Relaxed structures: ZrS2 on HfNI

In the stack, the two sheets are strained by up to about 3% to share a cell.

The stack (Hf14I14N14S14Zr7), relaxed in r2SCAN+rVV10:
63
Lattice="9.7433 0 0 4.8717 8.438 0 0 0 27.3534" pbc="T T F"
I 2.088 0.402 6.998
I 8.351 1.607 6.998
I 4.872 2.813 6.998
I 11.135 4.018 6.998
I 7.655 5.223 6.998
I 4.176 6.429 6.998
I 10.439 7.634 6.998
Hf 0 0 9.192
Hf 6.264 1.205 9.192
Hf 2.784 2.411 9.192
Hf 9.047 3.617 9.192
Hf 5.568 4.822 9.192
Hf 11.831 6.027 9.192
Hf 8.352 7.233 9.192
N 4.177 0.803 9.592
N 10.439 2.009 9.592
N 6.959 3.215 9.592
N 3.479 4.419 9.592
N 9.743 5.625 9.592
N 6.264 6.831 9.592
N 12.527 8.036 9.592
N 0 0 11.327
N 6.264 1.206 11.326
N 2.785 2.411 11.326
N 9.048 3.616 11.327
N 5.568 4.821 11.326
N 11.831 6.027 11.327
N 8.352 7.233 11.326
Hf 4.176 0.804 11.727
Hf 10.439 2.009 11.727
Hf 6.959 3.214 11.727
Hf 3.48 4.42 11.727
Hf 9.743 5.625 11.728
Hf 6.263 6.831 11.726
Hf 12.527 8.036 11.727
I 2.085 0.407 13.916
I 8.347 1.604 13.923
I 4.873 2.813 13.93
I 11.134 4.018 13.928
I 7.66 5.226 13.924
I 4.179 6.425 13.915
I 10.438 7.634 13.928
S 5.88 0.975 17.466
S 9.362 2.181 17.473
S 3.093 3.386 17.467
S 6.57 4.586 17.472
S 10.052 5.795 17.467
S 13.531 7.005 17.48
S 7.27 8.202 17.48
Zr 0.31 0.171 18.913
Zr 3.79 1.375 18.909
Zr 7.269 2.58 18.911
Zr 10.748 3.788 18.911
Zr 4.486 4.991 18.912
Zr 7.966 6.196 18.914
Zr 11.445 7.403 18.912
S 7.964 0.574 20.352
S 1.704 1.777 20.352
S 5.181 2.982 20.351
S 8.662 4.187 20.353
S 12.141 5.394 20.351
S 5.877 6.598 20.352
S 9.359 7.804 20.351
